Relaxed crystal structures

VZn (Cmme), relaxed in r2SCAN:
{"group": "Cmme", "cell": {"a": 3.181, "b": 4.032, "c": 8.411}, "sites": [["V", "4g", 0, 0.25, 0.1203], ["Zn", "4g", 0, 0.25, 0.6266]]}

VZn (Cmme), no spin, relaxed in r2SCAN:
{"group": "Cmme", "cell": {"a": 3.103, "b": 4.162, "c": 16.858}, "sites": [["V", "4g", 0, 0.25, 0.0621], ["V", "4g", 0, 0.25, 0.8179], ["Zn", "4g", 0, 0.25, 0.3087], ["Zn", "4g", 0, 0.25, 0.5637]]}

LiV4Zn3 (C2/m), relaxed in r2SCAN:
{"group": "C2/m", "cell": {"a": 8.081, "b": 6.244, "c": 8.526, "beta": 89.54}, "sites": [["V", "4i", 0.1257, 0, 0.1209], ["V", "4i", 0.6221, 0, 0.1148], ["V", "8j", 0.3739, 0.2552, 0.1183], ["Li", "4i", 0.1281, 0, 0.6126], ["Zn", "4i", 0.6328, 0, 0.6267], ["Zn", "8j", 0.3788, 0.2428, 0.6298]]}

V5Ag (P4/nmm), relaxed in r2SCAN:
{"group": "P4/nmm", "origin": 2, "cell": {"a": 3.01, "c": 19.02}, "sites": [["Ag", "2c", 0.25, 0.25, 0.051], ["V", "2c", 0.25, 0.25, 0.8505], ["V", "2c", 0.25, 0.25, 0.2252], ["V", "2c", 0.25, 0.25, 0.6985], ["V", "2c", 0.25, 0.25, 0.3826], ["V", "2c", 0.25, 0.25, 0.5386]]}

TiV4Ag (P4/nmm), relaxed in r2SCAN:
{"group": "P4/nmm", "origin": 2, "cell": {"a": 2.998, "c": 19.572}, "sites": [["Ag", "2c", 0.25, 0.25, 0.0506], ["Ti", "2c", 0.25, 0.25, 0.8483], ["V", "2c", 0.25, 0.25, 0.2343], ["V", "2c", 0.25, 0.25, 0.6926], ["V", "2c", 0.25, 0.25, 0.3842], ["V", "2c", 0.25, 0.25, 0.5382]]}

TiV4WAg2 (P4/nmm), relaxed in r2SCAN:
{"group": "P4/nmm", "origin": 2, "cell": {"a": 3.042, "c": 26.11}, "sites": [["Ag", "2c", 0.25, 0.25, 0.0366], ["Ag", "2c", 0.25, 0.25, 0.8904], ["Ti", "2c", 0.25, 0.25, 0.1819], ["V", "2c", 0.25, 0.25, 0.7577], ["V", "2c", 0.25, 0.25, 0.2967], ["V", "2c", 0.25, 0.25, 0.6456], ["W", "2c", 0.25, 0.25, 0.4128], ["V", "2c", 0.25, 0.25, 0.5288]]}

Ti2V10W3Ag5 (P4/mmm), relaxed in PBEsol:
{"group": "P4/mmm", "cell": {"a": 3.002, "c": 32.477}, "sites": [["Ag", "1a", 0, 0, 0], ["Ag", "2h", 0.5, 0.5, 0.058], ["Ag", "2g", 0, 0, 0.1164], ["Ti", "2h", 0.5, 0.5, 0.1745], ["V", "2g", 0, 0, 0.223], ["V", "2h", 0.5, 0.5, 0.2669], ["W", "2g", 0, 0, 0.315], ["V", "2h", 0.5, 0.5, 0.3624], ["V", "2g", 0, 0, 0.4072], ["V", "2h", 0.5, 0.5, 0.4528], ["W", "1b", 0, 0, 0.5]]}

Ti2V10W3Ag5 (P4/mmm), relaxed in r2SCAN:
{"group": "P4/mmm", "cell": {"a": 3.032, "c": 32.795}, "sites": [["Ag", "1a", 0, 0, 0], ["Ag", "2h", 0.5, 0.5, 0.0584], ["Ag", "2g", 0, 0, 0.1171], ["Ti", "2h", 0.5, 0.5, 0.1756], ["V", "2g", 0, 0, 0.2244], ["V", "2h", 0.5, 0.5, 0.2686], ["W", "2g", 0, 0, 0.316], ["V", "2h", 0.5, 0.5, 0.3629], ["V", "2g", 0, 0, 0.4078], ["V", "2h", 0.5, 0.5, 0.4533], ["W", "1b", 0, 0, 0.5]]}

Ti2V10W3Ag5 (P4/nmm), relaxed in r2SCAN:
{"group": "P4/nmm", "origin": 2, "cell": {"a": 4.288, "c": 32.846}, "sites": [["Ag", "2a", 0.75, 0.25, 0], ["Ag", "2c", 0.25, 0.25, 0.0583], ["Ag", "2c", 0.25, 0.25, 0.9417], ["Ag", "4f", 0.75, 0.25, 0.1168], ["Ti", "2c", 0.25, 0.25, 0.1748], ["Ti", "2c", 0.25, 0.25, 0.8245], ["V", "4f", 0.75, 0.25, 0.2236], ["W", "2c", 0.25, 0.25, 0.2686], ["V", "2c", 0.25, 0.25, 0.7321], ["V", "4f", 0.75, 0.25, 0.315], ["V", "2c", 0.25, 0.25, 0.3613], ["W", "2c", 0.25, 0.25, 0.6386], ["V", "4f", 0.75, 0.25, 0.4074], ["W", "2c", 0.25, 0.25, 0.4538], ["V", "2c", 0.25, 0.25, 0.5461], ["V", "2b", 0.75, 0.25, 0.5]]}

Ti4V20W11Ag5 (P4/mmm), relaxed in PBEsol:
{"group": "P4/mmm", "cell": {"a": 3.033, "c": 62.79}, "sites": [["Ag", "1a", 0, 0, 0], ["Ag", "2h", 0.5, 0.5, 0.0292], ["Ag", "2g", 0, 0, 0.0587], ["Ti", "2h", 0.5, 0.5, 0.0874], ["Ti", "2g", 0, 0, 0.115], ["W", "2h", 0.5, 0.5, 0.1415], ["V", "2g", 0, 0, 0.165], ["V", "2h", 0.5, 0.5, 0.1888], ["W", "2g", 0, 0, 0.2129], ["V", "2h", 0.5, 0.5, 0.2369], ["V", "2g", 0, 0, 0.2605], ["W", "2h", 0.5, 0.5, 0.2846], ["V", "2g", 0, 0, 0.3087], ["V", "2h", 0.5, 0.5, 0.3323], ["W", "2g", 0, 0, 0.3564], ["V", "2h", 0.5, 0.5, 0.3805], ["V", "2g", 0, 0, 0.4041], ["W", "2h", 0.5, 0.5, 0.4282], ["V", "2g", 0, 0, 0.4523], ["V", "2h", 0.5, 0.5, 0.4759], ["W", "1b", 0, 0, 0.5]]}

TiV5W3Ag (P4/nmm), relaxed in PBEsol:
{"group": "P4/nmm", "origin": 2, "cell": {"a": 3.053, "c": 30.872}, "sites": [["Ag", "2c", 0.25, 0.25, 0.0294], ["Ti", "2c", 0.25, 0.25, 0.9135], ["W", "2c", 0.25, 0.25, 0.1378], ["V", "2c", 0.25, 0.25, 0.8149], ["V", "2c", 0.25, 0.25, 0.234], ["W", "2c", 0.25, 0.25, 0.7175], ["V", "2c", 0.25, 0.25, 0.331], ["V", "2c", 0.25, 0.25, 0.621], ["W", "2c", 0.25, 0.25, 0.4275], ["V", "2c", 0.25, 0.25, 0.524]]}

TiV5W3Ag (P4/nmm), relaxed in r2SCAN:
{"group": "P4/nmm", "origin": 2, "cell": {"a": 3.076, "c": 31.084}, "sites": [["Ag", "2c", 0.25, 0.25, 0.0296], ["Ti", "2c", 0.25, 0.25, 0.9125], ["W", "2c", 0.25, 0.25, 0.1385], ["V", "2c", 0.25, 0.25, 0.8143], ["V", "2c", 0.25, 0.25, 0.2347], ["W", "2c", 0.25, 0.25, 0.7169], ["V", "2c", 0.25, 0.25, 0.3313], ["V", "2c", 0.25, 0.25, 0.6206], ["W", "2c", 0.25, 0.25, 0.4277], ["V", "2c", 0.25, 0.25, 0.5241]]}

TiV5W3Ag (Pmma), relaxed in r2SCAN:
{"group": "Pmma", "cell": {"a": 4.336, "b": 4.347, "c": 31.305}, "sites": [["Ag", "2e", 0.25, 0, 0.0294], ["Ag", "2f", 0.25, 0.5, 0.9702], ["Ti", "2e", 0.25, 0, 0.9125], ["Ti", "2f", 0.25, 0.5, 0.0865], ["W", "2e", 0.25, 0, 0.1369], ["V", "2f", 0.25, 0.5, 0.8619], ["V", "2e", 0.25, 0, 0.8153], ["W", "2f", 0.25, 0.5, 0.1855], ["V", "2e", 0.25, 0, 0.2341], ["V", "2f", 0.25, 0.5, 0.7662], ["W", "2e", 0.25, 0, 0.7186], ["V", "2f", 0.25, 0.5, 0.2822], ["W", "2e", 0.25, 0, 0.3309], ["V", "2f", 0.25, 0.5, 0.6703], ["V", "2e", 0.25, 0, 0.6213], ["V", "2f", 0.25, 0.5, 0.3784], ["V", "2e", 0.25, 0, 0.4263], ["W", "2f", 0.25, 0.5, 0.5737], ["W", "2e", 0.25, 0, 0.5244], ["V", "2f", 0.25, 0.5, 0.4747]]}

TiV5W3Ag (Cmme), relaxed in r2SCAN:
{"group": "Cmme", "cell": {"a": 3.099, "b": 4.444, "c": 42.867}, "sites": [["Ag", "4g", 0, 0.25, 0.0287], ["Ti", "4g", 0, 0.25, 0.9154], ["W", "4g", 0, 0.25, 0.1366], ["V", "4g", 0, 0.25, 0.8139], ["V", "4g", 0, 0.25, 0.2321], ["W", "4g", 0, 0.25, 0.7182], ["V", "4g", 0, 0.25, 0.3316], ["V", "4g", 0, 0.25, 0.6225], ["W", "4g", 0, 0.25, 0.4273], ["V", "4g", 0, 0.25, 0.523]]}
